Relaxed point defects in Li10ZnGeSi4Te4Se12 (C2)

Each is one defect in a periodic cell, named by the atoms that it adds and removes. Nearby atoms may have rearranged, and its site needn't be the most stable one. Unless it was free, the lattice is the bulk crystal's, which may come from another functional.

One Se vacancy (Ge3Li30Se35Si12Te12Zn3, charge +2), loosely relaxed in r2SCAN+rVV10:
95
Lattice="6.4055 -8.8722 0.0116 6.4055 8.8722 0.0116 -2.8216 0 20.2806" pbc="T T T"
Se 1.868 -1.479 0.617
Se 8.307 1.537 0.62
Li 3.577 0.194 1.296
Li 10.364 -2.63 1.429
Li 10.03 3.155 1.36
Te 5.719 -7.466 1.952
Te 5.776 -1.483 2.012
Te 5.751 4.308 2.009
Li 8.01 0.261 2.701
Li 7.864 6.069 2.703
Li 7.847 -6.119 3.042
Se 3.335 -4.361 3.354
Se 9.753 -1.384 3.409
Se 3.449 1.41 3.416
Si 5.126 -3.191 3.934
Si 11.57 -0.196 3.96
Si 5.195 2.698 3.965
Se 7.064 -4.216 4.373
Se 0.613 -1.308 4.467
Se 7.056 1.607 4.523
Li 8.863 -2.696 5.34
Li 8.85 3.197 5.324
Li 2.443 0.191 5.368
Te 4.563 -1.583 5.834
Te 10.966 1.421 5.843
Te 4.541 4.337 5.814
Li 6.601 -5.613 6.417
Li 6.577 0.222 6.498
Li 6.56 6.15 6.459
Se 1.964 1.734 7.25
Se 8.403 -1.243 7.284
Se 8.385 4.668 7.266
Si 3.821 -3.077 7.819
Si 10.238 -0.093 7.83
Si 3.813 2.856 7.815
Se 5.621 -4.372 8.33
Se 5.601 1.547 8.342
Se 5.619 7.466 8.339
Li 1.205 0.028 8.939
Li 7.616 -2.939 8.967
Li 7.607 2.975 8.957
Se 3.19 -1.525 9.371
Se 9.598 1.437 9.4
Se 3.187 4.385 9.393
Zn 5.014 -5.965 10.151
Zn 5.003 -0.048 10.157
Zn 5.007 5.871 10.154
Se 6.825 -1.529 10.917
Se 0.424 1.431 10.903
Se 6.819 4.381 10.916
Li 2.385 -2.934 11.329
Li 8.802 0.025 11.352
Li 2.396 2.984 11.365
Se 4.39 -4.359 11.949
Se 4.4 1.55 11.965
Se 4.397 7.478 11.957
Si 6.188 -3.07 12.479
Si -0.216 -0.095 12.481
Si 6.193 2.852 12.496
Se 1.606 -1.26 13.031
Se 8.026 1.703 13.05
Se 1.597 4.653 13.07
Li 3.444 -5.685 13.817
Li 3.424 0.222 13.811
Li 3.456 6.128 13.809
Te 5.458 -1.572 14.467
Te -0.928 1.409 14.481
Te 5.47 4.336 14.495
Li 1.126 -2.673 15.009
Li 7.578 0.233 14.998
Li 1.131 3.261 15.077
Se 2.949 -4.259 15.794
Se 9.401 -1.327 15.789
Se 2.937 1.636 15.767
Si 4.803 -3.174 16.335
Si -1.572 -0.215 16.349
Si 4.797 2.713 16.357
Se 6.573 1.476 16.933
Se 6.602 -4.289 17.048
Se 0.224 -1.396 16.97
Li 2.034 -5.805 17.48
Li 2.04 0.224 17.562
Li 2.123 6.104 17.564
Te 4.159 -7.461 18.304
Te 4.274 -1.447 18.265
Te 4.179 4.343 18.28
Li 0.005 2.877 18.766
Li -0.225 -2.799 18.945
Li 6.434 0.262 19.059
Se 1.689 -4.453 19.638
Se 8.101 -1.478 19.649
Se 1.729 1.436 19.708
Ge 3.032 -2.715 20.075
Ge 3.588 2.713 20.276
Ge 3.58 8.604 20.276

One Se vacancy (Ge3Li30Se35Si12Te12Zn3, charge +1, atomic moments summing to 0.6 μB), loosely relaxed in r2SCAN+rVV10:
95
Lattice="6.4055 -8.8722 0.0116 6.4055 8.8722 0.0116 -2.8216 0 20.2806" pbc="T T T"
Se 1.834 -1.452 0.611
Se 8.267 1.492 0.623
Li 3.625 0.141 1.288
Li 9.986 3.159 1.306
Li 10.284 -2.652 1.394
Te 5.701 -7.441 1.947
Te 5.763 -1.543 1.971
Te 5.748 4.332 1.99
Li 7.878 0.18 2.696
Li 7.891 6.062 2.688
Li 7.858 -6.072 2.972
Se 3.367 -4.368 3.357
Se 9.751 -1.368 3.389
Se 3.452 1.433 3.387
Si 5.165 -3.164 3.883
Si 11.571 -0.184 3.93
Si 5.2 2.718 3.939
Se 7.077 -4.234 4.391
Se 0.613 -1.3 4.453
Se 7.067 1.65 4.517
Li 8.863 -2.69 5.306
Li 2.456 0.203 5.336
Li 8.865 3.228 5.313
Te 4.571 -1.581 5.822
Te 10.964 1.414 5.839
Te 4.538 4.341 5.814
Li 6.601 -5.627 6.411
Li 6.569 6.155 6.441
Li 6.578 0.233 6.47
Se 1.977 1.728 7.247
Se 8.408 -1.239 7.271
Se 8.391 4.679 7.271
Si 3.83 -3.058 7.805
Si 10.243 -0.088 7.819
Si 3.82 2.863 7.811
Se 5.625 -4.368 8.322
Se 5.611 1.555 8.336
Se 5.625 7.469 8.329
Li 1.22 0.025 8.941
Li 7.622 -2.934 8.955
Li 7.62 2.979 8.957
Se 3.201 -1.523 9.384
Se 9.606 1.436 9.402
Se 3.193 4.392 9.396
Zn 5.022 -5.955 10.149
Zn 5.012 -0.038 10.157
Zn 5.015 5.883 10.152
Se 6.825 -1.533 10.917
Se 0.427 1.427 10.905
Se 6.821 4.387 10.911
Li 2.386 -2.928 11.348
Li 8.794 0.028 11.355
Li 2.393 2.988 11.364
Se 4.392 -4.358 11.949
Se 4.396 1.556 11.966
Se 4.397 7.481 11.957
Si 6.181 -3.056 12.503
Si -0.215 -0.092 12.495
Si 6.186 2.865 12.501
Se 8.019 1.713 13.047
Se 1.604 -1.258 13.055
Se 1.595 4.657 13.069
Li 3.442 -5.678 13.823
Li 3.43 0.233 13.835
Li 3.441 6.142 13.815
Te 5.457 -1.56 14.477
Te -0.943 1.406 14.476
Te 5.456 4.352 14.482
Li 1.14 -2.692 15.044
Li 7.557 0.257 15.013
Li 1.123 3.264 15.085
Se 2.971 -4.278 15.796
Se 9.373 -1.322 15.792
Se 2.938 1.648 15.794
Si 4.796 -3.143 16.388
Si -1.601 -0.207 16.362
Si 4.799 2.737 16.373
Se 6.593 1.534 16.927
Se 6.607 -4.294 17.044
Se 0.197 -1.387 16.962
Li 1.991 -5.721 17.562
Li 2.053 0.184 17.587
Li 2.111 6.105 17.593
Te 4.124 -7.447 18.291
Te 4.2 -1.52 18.298
Te 4.21 4.362 18.306
Li -0.042 2.907 18.786
Li -0.126 -2.761 18.987
Li 6.292 0.202 18.981
Se 8.057 -1.443 19.649
Se 1.648 -4.435 19.661
Se 1.696 1.461 19.697
Ge 3.528 -3.204 20.249
Ge 3.577 2.7 20.272
Ge 3.544 8.626 20.272

One Te vacancy (Ge3Li30Se36Si12Te11Zn3, charge +2), loosely relaxed in r2SCAN+rVV10:
95
Lattice="6.4055 -8.8722 0.0116 6.4055 8.8722 0.0116 -2.8216 0 20.2806" pbc="T T T"
Se 8.321 -4.39 0.617
Se 8.338 1.476 0.636
Se 1.852 -1.325 0.668
Li 10.168 -2.853 1.297
Li 3.758 0.26 1.267
Li 9.994 3.233 1.276
Te 5.751 -1.554 1.983
Te 5.778 4.326 1.987
Li 8.064 -5.591 2.729
Li 7.786 0.225 2.698
Li 7.849 5.98 2.681
Se 9.777 -1.299 3.302
Se 3.335 1.525 3.346
Se 3.353 -4.391 3.352
Si 5.143 -3.164 3.899
Si 5.14 2.724 3.92
Se 0.63 -1.183 4.414
Si 11.402 -0.449 4.448
Se 6.974 -4.3 4.494
Se 6.97 1.613 4.538
Li 8.764 -2.708 5.276
Li 8.752 3.229 5.266
Li 2.521 0.314 5.362
Te 4.521 -1.591 5.82
Te 4.509 4.365 5.794
Te 10.889 1.427 5.983
Li 6.604 -5.653 6.5
Li 6.519 0.213 6.513
Li 6.572 6.152 6.461
Se 8.367 -1.263 7.281
Se 1.978 1.727 7.283
Se 8.364 4.653 7.26
Si 3.794 -3.068 7.811
Si 3.812 2.881 7.826
Si 10.158 -0.124 7.96
Se 5.562 -4.4 8.347
Se 5.581 7.453 8.35
Se 5.593 1.571 8.352
Li 1.202 0.001 8.937
Li 7.565 -2.963 8.971
Li 7.594 2.979 8.975
Se 3.171 -1.536 9.382
Se 3.171 4.401 9.397
Se 9.536 1.405 9.515
Zn 4.984 -5.97 10.203
Zn 4.981 -0.037 10.167
Zn 4.996 5.849 10.184
Se 6.793 -1.533 10.907
Se 0.415 1.417 10.86
Se 6.818 4.382 10.916
Li 2.383 -2.941 11.348
Li 2.378 2.971 11.345
Li 8.752 -0.025 11.451
Se 4.378 -4.361 11.979
Se 4.379 1.558 11.97
Se 4.398 7.459 11.963
Si -0.201 -0.113 12.444
Si 6.171 -3.054 12.502
Si 6.172 2.862 12.504
Se 1.627 -1.249 13.025
Se 1.602 4.665 13.02
Se 8.001 1.715 13.068
Li 3.426 -5.69 13.837
Li 3.445 0.233 13.848
Li 3.425 6.135 13.825
Te -0.915 1.393 14.386
Te 5.463 -1.578 14.491
Te 5.46 4.374 14.468
Li 1.178 -2.712 15
Li 7.554 0.242 15.013
Li 1.168 3.223 14.993
Se 2.982 -4.292 15.806
Se 9.392 -1.321 15.813
Se 2.974 1.668 15.797
Si -1.526 -0.231 16.236
Si 4.83 -3.187 16.383
Si 4.829 2.765 16.357
Se 6.611 -4.413 16.947
Se 0.226 -1.421 16.935
Se 6.628 1.568 16.911
Li 2.033 -5.726 17.576
Li 2.116 0.147 17.551
Li 2.061 6.028 17.566
Te 4.292 -7.405 18.156
Te 4.244 -1.545 18.298
Te 4.263 4.387 18.323
Li 6.27 0.249 18.918
Li -0.003 -2.783 19.02
Li 0.01 3.142 19.019
Se 1.774 1.489 19.626
Se 1.759 -4.436 19.678
Se 8.093 -1.342 19.683
Ge 3.753 8.414 19.734
Ge 3.616 -3.177 20.275
Ge 3.643 2.697 20.261

One Te vacancy (Ge3Li30Se36Si12Te11Zn3, charge -2), relaxed in r2SCAN+rVV10:
95
Lattice="6.4055 -8.8722 0.0116 6.4055 8.8722 0.0116 -2.8216 0 20.2806" pbc="T T T"
Ge 6.448 2.747 0.068
Ge 6.297 -8.692 0.366
Se 8.241 -4.501 0.616
Se 1.771 -1.362 0.63
Se 8.313 1.486 0.662
Li 9.971 -2.719 1.265
Li 3.647 0.085 1.271
Li 10.329 2.879 1.369
Te 5.787 -1.592 1.988
Te 5.771 4.445 1.992
Li 7.783 -5.872 2.658
Li 1.59 -2.686 2.682
Li 7.966 0.075 2.705
Se 3.401 -4.451 3.295
Se 3.361 1.543 3.296
Se 9.819 -1.447 3.379
Si 11.616 0.025 3.609
Si 5.15 2.77 3.844
Si 5.183 -3.247 3.872
Se 0.579 -1.25 4.432
Se 7.024 -4.347 4.503
Se 6.989 1.643 4.452
Li 8.812 -2.652 5.249
Li 2.416 0.215 5.182
Li 8.862 3.175 5.282
Te 4.538 -1.603 5.766
Te 4.525 4.366 5.786
Te 10.88 1.356 5.862
Li 6.555 0.221 6.411
Li 6.544 6.216 6.361
Li 6.458 -5.759 6.456
Se 1.993 1.697 7.181
Se 8.355 4.689 7.248
Se 8.343 -1.252 7.307
Si 3.814 2.863 7.739
Si 3.805 -3.051 7.759
Si 10.188 -0.062 7.808
Se 5.586 -4.361 8.339
Se 5.604 1.548 8.308
Se 5.569 7.445 8.321
Li 1.189 -0.005 8.837
Li 7.629 2.964 8.93
Li 7.611 -2.96 8.955
Se 3.185 -1.524 9.364
Se 3.178 4.348 9.379
Se 9.545 1.399 9.497
Zn 4.964 -5.962 10.142
Zn 5.008 -0.035 10.13
Zn 4.998 5.855 10.113
Se 0.413 1.41 10.808
Se 6.814 -1.541 10.917
Se 6.811 4.35 10.914
Li 2.381 -2.948 11.306
Li 2.368 2.958 11.337
Li 8.792 -0.009 11.442
Se 4.383 -4.356 11.972
Se 4.395 1.546 11.967
Se 4.42 7.435 11.952
Si -0.204 -0.086 12.443
Si 6.17 -3.044 12.526
Si 6.183 2.855 12.54
Se 1.637 -1.246 12.983
Se 1.59 4.646 13.042
Se 8.002 1.689 13.119
Li 3.451 6.113 13.834
Li 3.475 -5.713 13.861
Li 3.435 0.238 13.86
Te -0.907 1.363 14.419
Te 5.463 -1.544 14.498
Te 5.468 4.341 14.511
Li 1.184 -2.673 15.005
Li 7.589 0.245 15.141
Li 1.138 3.224 15.08
Se 2.995 -4.26 15.785
Se 9.414 -1.362 15.792
Se 2.976 1.637 15.832
Si 4.832 -3.155 16.424
Si -1.567 -0.205 16.383
Si 4.819 2.752 16.462
Se 0.232 -1.439 16.921
Se 6.689 -4.255 16.976
Se 6.613 1.554 17.024
Li 2.164 -5.78 17.612
Li 2.032 0.175 17.657
Li 2.09 6.257 17.754
Te 4.281 -7.448 18.171
Te 4.173 -1.559 18.332
Te 4.218 4.405 18.34
Li -0.089 3.089 18.92
Li -0.108 -2.691 19.093
Li 6.311 0.102 19.058
Se 1.653 -4.467 19.701
Se 1.741 1.532 19.723
Se 8.154 -1.323 19.797
Ge 3.551 -3.275 20.29

One Te vacancy (Ge3Li30Se36Si12Te11Zn3, charge +1, atomic moments summing to 0.6 μB), loosely relaxed in r2SCAN+rVV10:
95
Lattice="6.4055 -8.8722 0.0116 6.4055 8.8722 0.0116 -2.8216 0 20.2806" pbc="T T T"
Se 8.305 -4.438 0.597
Se 8.325 1.487 0.614
Se 1.851 -1.317 0.792
Li 3.739 0.22 1.235
Li 10.034 3.203 1.226
Li 10.145 -2.892 1.269
Te 5.782 -1.567 1.974
Te 5.786 4.339 2
Li 7.905 5.95 2.649
Li 8.035 -5.641 2.702
Li 7.8 0.236 2.677
Se 3.399 -4.445 3.338
Se 9.763 -1.323 3.3
Se 3.355 1.518 3.329
Si 5.168 -3.187 3.875
Si 5.148 2.726 3.901
Se 0.624 -1.203 4.394
Si 11.393 -0.487 4.442
Se 7.002 -4.312 4.494
Se 6.977 1.611 4.536
Li 8.777 -2.704 5.269
Li 2.507 0.31 5.325
Li 8.758 3.228 5.259
Te 4.515 -1.6 5.794
Te 4.515 4.357 5.795
Te 10.884 1.4 5.968
Li 6.566 6.163 6.442
Li 6.589 -5.666 6.488
Li 6.509 0.204 6.498
Se 8.364 -1.263 7.281
Se 1.982 1.724 7.263
Se 8.356 4.658 7.254
Si 3.791 -3.064 7.795
Si 3.812 2.882 7.815
Si 10.157 -0.117 7.954
Se 5.557 -4.4 8.338
Se 5.59 1.566 8.345
Se 5.574 7.449 8.35
Li 1.199 0.002 8.92
Li 7.566 -2.966 8.97
Li 7.594 2.975 8.969
Se 3.17 -1.535 9.375
Se 3.169 4.392 9.398
Se 9.533 1.404 9.521
Zn 4.984 -5.966 10.205
Zn 4.973 -0.026 10.172
Zn 4.995 5.846 10.195
Se 0.413 1.41 10.845
Se 6.788 -1.525 10.896
Se 6.818 4.374 10.918
Li 2.378 -2.94 11.35
Li 2.366 2.968 11.351
Li 8.753 -0.029 11.466
Se 4.379 -4.353 11.977
Se 4.378 1.566 11.979
Se 4.403 7.456 11.97
Si 6.169 -3.038 12.507
Si -0.204 -0.098 12.462
Si 6.174 2.868 12.527
Se 1.631 -1.24 13.019
Se 1.605 4.682 13.011
Se 8.001 1.713 13.083
Li 3.441 -5.692 13.848
Li 3.44 0.248 13.867
Li 3.416 6.155 13.862
Te -0.91 1.4 14.396
Te 5.466 -1.55 14.488
Te 5.456 4.391 14.473
Li 1.17 -2.672 15.027
Li 1.163 3.247 15.002
Li 7.571 0.256 15.064
Se 2.975 -4.262 15.782
Se 9.395 -1.314 15.845
Se 2.973 1.691 15.81
Si -1.539 -0.175 16.305
Si 4.824 -3.17 16.383
Si 4.823 2.796 16.384
Se 6.634 -4.35 16.934
Se 6.624 1.606 16.935
Se 0.22 -1.408 16.956
Li 2.117 -5.758 17.566
Li 2.093 0.168 17.573
Li 8.356 -2.689 17.74
Te 4.283 -7.434 18.194
Te 4.226 -1.529 18.291
Te 4.246 4.437 18.326
Li 6.302 0.223 18.92
Li -0.037 3.122 18.952
Li 0.002 -2.687 19.151
Ge 3.875 7.989 19.41
Se 1.755 -4.42 19.634
Se 1.759 1.527 19.636
Se 8.035 -1.271 19.852
Ge 3.64 2.725 20.25
Ge 3.622 -3.198 20.251

One Te vacancy (Ge3Li30Se36Si12Te11Zn3, charge -1, atomic moments summing to 0.6 μB), loosely relaxed in r2SCAN+rVV10:
95
Lattice="6.4055 -8.8722 0.0116 6.4055 8.8722 0.0116 -2.8216 0 20.2806" pbc="T T T"
Ge 6.447 2.746 0.038
Ge 12.675 0.058 0.422
Se 8.245 -4.488 0.596
Se 8.313 1.493 0.643
Se 1.789 -1.378 0.656
Li 10.006 -2.78 1.234
Li 3.655 0.108 1.27
Li 10.254 2.972 1.298
Te 5.786 -1.578 1.974
Te 5.779 4.423 1.99
Li 7.87 -5.793 2.658
Li 7.909 0.133 2.684
Li 7.995 6.101 2.666
Se 3.418 -4.463 3.295
Se 9.792 -1.408 3.312
Se 3.363 1.542 3.303
Si 11.595 -0.12 3.766
Si 5.189 -3.229 3.86
Si 5.154 2.764 3.852
Se 0.627 -1.259 4.413
Se 7.029 -4.334 4.491
Se 6.987 1.636 4.469
Li 8.828 -2.681 5.229
Li 2.448 0.256 5.223
Li 8.835 3.19 5.258
Te 4.531 -1.61 5.765
Te 10.902 1.377 5.822
Te 4.526 4.359 5.788
Li 6.537 0.216 6.427
Li 6.547 6.196 6.378
Li 6.502 -5.733 6.453
Se 1.989 1.706 7.215
Se 8.361 4.682 7.229
Se 8.365 -1.261 7.251
Si 3.803 -3.056 7.767
Si 10.205 -0.093 7.784
Si 3.814 2.873 7.767
Se 5.587 -4.367 8.326
Se 5.6 1.551 8.315
Se 5.589 7.45 8.316
Li 7.605 -2.949 8.939
Li 1.191 0.012 8.897
Li 7.617 2.975 8.926
Se 3.179 -1.53 9.365
Se 9.568 1.408 9.417
Se 3.18 4.372 9.384
Zn 4.981 -5.962 10.148
Zn 4.996 -0.038 10.143
Zn 5.001 5.869 10.143
Se 6.809 -1.539 10.903
Se 0.402 1.413 10.869
Se 6.814 4.362 10.908
Li 2.378 -2.938 11.329
Li 2.37 2.967 11.345
Li 8.787 0.007 11.388
Se 4.382 -4.358 11.964
Se 4.39 1.551 11.967
Se 4.4 7.456 11.963
Si 6.172 -3.045 12.516
Si -0.222 -0.087 12.499
Si 6.182 2.859 12.528
Se 1.619 -1.25 13.021
Se 1.596 4.658 13.039
Se 8.008 1.692 13.081
Li 3.444 6.131 13.85
Li 3.466 -5.709 13.852
Li 3.435 0.236 13.86
Te 5.466 -1.549 14.491
Te -0.93 1.375 14.485
Te 5.469 4.348 14.502
Li 1.18 -2.681 15.042
Li 7.586 0.253 15.105
Li 1.148 3.228 15.063
Se 2.996 -4.277 15.794
Se 9.398 -1.348 15.821
Se 2.979 1.645 15.827
Si 4.835 -3.166 16.41
Si -1.591 -0.207 16.448
Si 4.827 2.752 16.44
Se 6.675 -4.29 16.972
Se 0.224 -1.423 16.957
Se 6.621 1.553 17.002
Li 2.153 -5.783 17.617
Li 2.049 0.18 17.643
Li 2.085 6.202 17.724
Te 4.233 -7.467 18.3
Te 4.188 -1.55 18.317
Te 4.227 4.403 18.331
Li -0.091 3.081 18.926
Li 6.319 0.118 19.034
Li -0.113 -2.701 19.085
Se 1.661 -4.431 19.671
Se 1.741 1.529 19.714
Se 8.138 -1.362 19.773
Ge 3.561 -3.249 20.269

One Li vacancy (Ge3Li29Se36Si12Te12Zn3, charge -1), relaxed in r2SCAN+rVV10:
95
Lattice="6.4055 -8.8722 0.0116 6.4055 8.8722 0.0116 -2.8216 0 20.2806" pbc="T T T"
Ge 6.366 -3.256 0.017
Ge 6.461 2.704 0.032
Ge 6.384 8.635 0.064
Se 8.298 -4.398 0.638
Se 1.879 -1.442 0.628
Se 8.438 1.749 0.67
Li 10.047 -2.758 1.298
Li 3.698 0.143 1.305
Te 5.543 -7.395 1.912
Te 5.821 -1.541 2
Te 5.743 4.408 1.981
Li 7.766 -5.791 2.638
Li 7.967 0.234 2.586
Li 7.99 5.99 2.672
Se 3.496 -4.47 3.208
Se 3.313 1.573 3.314
Se 9.751 -1.408 3.366
Si 11.574 -0.202 3.84
Si 5.176 -3.219 3.875
Si 5.135 2.747 3.851
Se 0.618 -1.306 4.422
Se 7.053 -4.271 4.509
Se 6.977 1.63 4.453
Li 8.827 3.256 5.143
Li 2.425 0.261 5.229
Li 8.837 -2.69 5.273
Te 4.533 -1.561 5.784
Te 10.918 1.401 5.784
Te 4.531 4.355 5.797
Li 6.542 -5.695 6.438
Li 6.544 0.231 6.422
Li 6.561 6.17 6.405
Se 1.983 1.705 7.244
Se 8.39 4.664 7.205
Se 8.38 -1.237 7.265
Si 3.813 -3.044 7.747
Si 10.223 -0.075 7.769
Si 3.819 2.869 7.769
Se 5.596 -4.359 8.331
Se 5.604 1.549 8.327
Se 5.604 7.475 8.315
Li 7.611 -2.938 8.942
Li 1.208 0.022 8.937
Li 7.619 2.987 8.907
Se 3.172 -1.551 9.38
Se 9.587 1.427 9.394
Se 3.187 4.381 9.384
Zn 4.987 -5.946 10.149
Zn 4.986 -0.046 10.137
Zn 5.01 5.88 10.133
Se 6.802 -1.541 10.917
Se 0.401 1.423 10.909
Se 6.819 4.371 10.9
Li 2.381 -2.94 11.356
Li 8.781 0.025 11.355
Li 2.38 2.983 11.35
Se 4.386 -4.368 11.988
Se 4.39 1.552 11.961
Se 4.391 7.469 11.955
Si 6.171 -3.046 12.534
Si -0.232 -0.091 12.517
Si 6.179 2.867 12.516
Se 1.599 -1.259 13.055
Se 8.01 1.704 13.061
Se 1.604 4.666 13.051
Li 3.445 0.222 13.847
Li 3.452 6.141 13.845
Li 3.436 -5.689 13.89
Te 5.462 -1.568 14.521
Te -0.939 1.384 14.506
Te 5.465 4.347 14.498
Li 1.155 -2.691 15.075
Li 7.565 0.274 15.084
Li 1.159 3.219 15.053
Se 9.39 -1.321 15.811
Se 2.972 1.63 15.803
Se 2.961 -4.282 15.855
Si -1.58 -0.225 16.439
Si 4.813 2.741 16.43
Si 4.812 -3.172 16.452
Se 6.616 -4.377 16.977
Se 0.217 -1.424 16.999
Se 6.612 1.549 16.992
Li 2.097 0.157 17.633
Li 2.071 6.083 17.606
Li 2.039 -5.707 17.721
Te 4.205 -7.453 18.332
Te 4.23 -1.531 18.338
Te 4.191 4.398 18.295
Li -0.064 3.108 19.037
Li -0.041 -2.876 19.069
Li 6.311 0.227 19.127
Se 8.107 -1.456 19.664
Se 1.745 1.494 19.692
Se 1.692 -4.518 19.861

One Zn vacancy (Ge3Li30Se36Si12Te12Zn2, charge -2), loosely relaxed in r2SCAN+rVV10:
95
Lattice="6.4055 -8.8722 0.0116 6.4055 8.8722 0.0116 -2.8216 0 20.2806" pbc="T T T"
Ge 6.405 -3.172 0.01
Ge 6.403 8.669 0.01
Se 8.28 -4.392 0.642
Se 1.872 -1.424 0.632
Se 8.279 1.517 0.645
Li 10.085 -2.779 1.274
Li 3.676 0.185 1.281
Li 10.071 3.145 1.296
Te 5.751 -7.442 1.988
Te 5.755 -1.542 1.993
Te 5.761 4.383 1.991
Li 7.87 -5.723 2.704
Li 7.877 0.183 2.714
Li 7.884 6.091 2.687
Se 3.314 -4.36 3.321
Se 9.739 -1.402 3.292
Se 3.348 1.584 3.301
Si 5.104 -3.156 3.913
Si 11.526 -0.201 3.911
Si 5.152 2.753 3.918
Se 0.567 -1.321 4.45
Se 6.91 -4.324 4.516
Se 6.997 1.647 4.516
Li 8.798 -2.772 5.168
Li 2.358 0.3 5.214
Li 8.855 3.223 5.316
Te 4.44 -1.508 5.74
Te 10.892 1.329 5.832
Te 4.494 4.353 5.805
Li 6.518 6.15 6.437
Li 6.521 0.18 6.479
Li 6.435 -5.613 6.598
Se 8.323 -1.395 7.151
Se 1.937 1.723 7.214
Se 8.345 4.728 7.234
Si 3.809 -3.014 7.788
Si 10.089 -0.184 7.822
Si 3.77 2.855 7.811
Se 5.59 1.58 8.33
Se 5.524 7.391 8.302
Se 5.469 -4.299 8.409
Li 7.725 2.924 8.917
Li 7.475 -2.931 8.969
Li 1.058 0.069 8.979
Se 3.131 -1.436 9.337
Se 9.659 1.369 9.317
Se 3.134 4.357 9.409
Zn 4.994 -0.046 10.152
Zn 4.99 5.823 10.153
Se 6.85 4.358 10.892
Se 6.855 -1.439 10.963
Se 0.328 1.367 10.986
Li 2.516 -2.932 11.33
Li 8.926 0.067 11.319
Li 2.261 2.919 11.384
Se 4.518 -4.301 11.894
Se 4.397 1.579 11.974
Se 4.461 7.39 12.003
Si 6.178 -3.016 12.512
Si -0.1 -0.187 12.48
Si 6.218 2.855 12.49
Se 8.051 1.724 13.086
Se 1.643 4.727 13.064
Se 1.664 -1.398 13.153
Li 3.555 -5.616 13.707
Li 3.468 0.178 13.826
Li 3.469 6.148 13.87
Te -0.904 1.326 14.471
Te 5.493 4.352 14.497
Te 5.549 -1.51 14.564
Li 1.133 3.224 14.986
Li 1.19 -2.775 15.137
Li 7.63 0.3 15.086
Se 3.077 -4.324 15.79
Se 2.99 1.648 15.785
Se 9.419 -1.32 15.855
Si 4.885 -3.158 16.391
Si -1.538 -0.202 16.393
Si 4.837 2.753 16.383
Se 6.674 -4.362 16.985
Se 0.247 -1.404 17.012
Se 6.64 1.582 17
Li 2.117 -5.724 17.602
Li 2.111 0.183 17.588
Li 2.105 6.09 17.618
Te 4.236 -7.441 18.314
Te 4.234 -1.54 18.309
Te 4.229 4.384 18.311
Li -0.098 -2.779 19.032
Li 6.312 0.185 19.022
Li -0.084 3.144 19.009
Se 1.707 -4.392 19.663
Se 8.113 -1.425 19.672
Se 1.709 1.516 19.657
Ge 3.584 2.732 20.29

One Zn vacancy (Ge3Li30Se36Si12Te12Zn2, charge -1, atomic moments summing to 0.6 μB), relaxed in r2SCAN+rVV10:
95
Lattice="6.4055 -8.8722 0.0116 6.4055 8.8722 0.0116 -2.8216 0 20.2806" pbc="T T T"
Ge 6.405 -3.23 0.01
Ge 6.405 2.697 0.01
Ge 6.405 8.657 0.011
Se 1.871 -1.437 0.633
Se 8.278 1.484 0.642
Se 8.273 -4.435 0.68
Li 10.07 -2.787 1.271
Li 3.682 0.158 1.293
Li 10.058 3.132 1.284
Te 5.751 -7.447 1.997
Te 5.764 -1.594 2.02
Te 5.747 4.361 1.982
Li 7.876 0.168 2.714
Li 7.857 6.085 2.682
Li 7.859 -5.734 2.791
Se 3.289 -4.372 3.33
Se 9.741 -1.415 3.302
Se 3.346 1.541 3.327
Si 5.09 -3.204 3.943
Si 11.53 -0.214 3.907
Si 5.143 2.736 3.91
Se 0.57 -1.327 4.466
Se 6.994 1.642 4.517
Se 6.852 -4.38 4.66
Li 8.765 -2.781 5.162
Li 2.347 0.288 5.25
Li 8.825 3.226 5.319
Te 4.461 -1.532 5.801
Te 10.868 1.332 5.826
Te 4.482 4.364 5.785
Li 6.508 6.133 6.439
Li 6.53 0.203 6.479
Li 6.333 -5.676 6.786
Se 8.314 -1.385 7.143
Se 1.917 1.749 7.222
Se 8.359 4.73 7.288
Si 10.09 -0.179 7.801
Si 3.757 2.887 7.789
Si 3.726 -2.91 7.865
Se 5.573 1.602 8.309
Se 5.519 7.396 8.298
Se 5.418 -4.172 8.684
Li 7.698 2.904 8.941
Li 7.582 -2.862 9.001
Li 0.988 0.127 8.974
Se 9.661 1.385 9.294
Se 3.077 -1.327 9.376
Se 3.137 4.366 9.417
Zn 4.994 0.035 10.151
Zn 4.993 5.843 10.152
Se 6.911 -1.33 10.921
Se 6.85 4.364 10.884
Se 0.321 1.385 11.015
Li 2.403 -2.861 11.294
Li 8.998 0.122 11.332
Li 2.291 2.901 11.357
Se 4.567 -4.171 11.616
Se 4.416 1.601 11.994
Se 4.468 7.392 12.008
Si 6.262 -2.911 12.433
Si -0.102 -0.184 12.505
Si 6.232 2.886 12.513
Se 1.628 4.728 13.009
Se 8.072 1.749 13.081
Se 1.675 -1.39 13.158
Li 3.659 -5.677 13.517
Li 3.459 0.2 13.824
Li 3.478 6.129 13.869
Te 5.528 -1.535 14.501
Te -0.88 1.325 14.48
Te 5.505 4.361 14.517
Li 1.162 3.225 14.98
Li 1.224 -2.785 15.141
Li 7.64 0.287 15.052
Se 3.136 -4.383 15.644
Se 9.415 -1.33 15.841
Se 2.992 1.642 15.784
Si 4.899 -3.207 16.359
Si -1.543 -0.219 16.399
Si 4.845 2.733 16.391
Se 6.7 -4.375 16.973
Se 0.247 -1.42 17.003
Se 6.641 1.538 16.977
Li 2.129 -5.736 17.514
Li 2.112 0.167 17.588
Li 2.13 6.083 17.626
Te 4.237 -7.449 18.305
Te 4.224 -1.595 18.281
Te 4.242 4.36 18.319
Li -0.083 -2.788 19.035
Li 6.303 0.156 19.01
Li -0.072 3.132 19.021
Se 1.714 -4.436 19.624
Se 8.115 -1.437 19.673
Se 1.708 1.484 19.661
